Relaxed structures from a DFT study of perovskite LaScO3; (001) film at 0% biaxial strain

They can include metastable forms, forms that only their symmetry keeps from distorting, and reference structures, such as a clean host or a free molecule. Many lattices were held, and may come from another functional. Learned potentials proposed many of the starting structures, and made any amorphous part.

A crystal, started in the perovskite structure (LaScO3), relaxed in PBEsol while clamped as a (001) film:
{"group": "P2_1/m", "cell": {"a": 5.634, "b": 8.054, "c": 5.76, "beta": 90.04}, "sites": [["La", "2e", 0.012, 0.25, 0.5457], ["La", "2e", 0.4882, 0.25, 0.0458], ["O", "2e", 0.1, 0.75, 0.0337], ["O", "2e", 0.4, 0.75, 0.5336], ["O", "4f", 0.204, 0.0536, 0.2962], ["O", "4f", 0.296, 0.0535, 0.7962], ["Sc", "2a", 0, 0, 0], ["Sc", "2d", 0.5, 0, 0.5]]}

A crystal, started in the perovskite structure (LaScO3), relaxed in r2SCAN+rVV10 while clamped as a (001) film:
{"group": "P2_1/m", "cell": {"a": 5.662, "b": 8.083, "c": 5.771, "beta": 90.03}, "sites": [["La", "2e", 0.0107, 0.25, 0.5431], ["La", "2e", 0.4894, 0.25, 0.0432], ["O", "2e", 0.0972, 0.75, 0.0311], ["O", "2e", 0.4028, 0.75, 0.531], ["O", "4f", 0.2042, 0.0518, 0.2959], ["O", "4f", 0.2958, 0.0517, 0.7958], ["Sc", "2a", 0, 0, 0], ["Sc", "2d", 0.5, 0, 0.5]]}

A crystal, started in the perovskite structure (LaScO3), relaxed in LDA while clamped as a (001) film:
{"group": "P2_1/m", "cell": {"a": 5.592, "b": 7.986, "c": 5.706, "beta": 90.05}, "sites": [["La", "2e", 0.0116, 0.25, 0.5454], ["La", "2e", 0.4886, 0.25, 0.0455], ["O", "2e", 0.0983, 0.75, 0.0322], ["O", "2e", 0.4017, 0.75, 0.532], ["O", "4f", 0.2044, 0.0528, 0.2958], ["O", "4f", 0.2956, 0.0526, 0.7958], ["Sc", "2a", 0, 0, 0], ["Sc", "2d", 0.5, 0, 0.5]]}
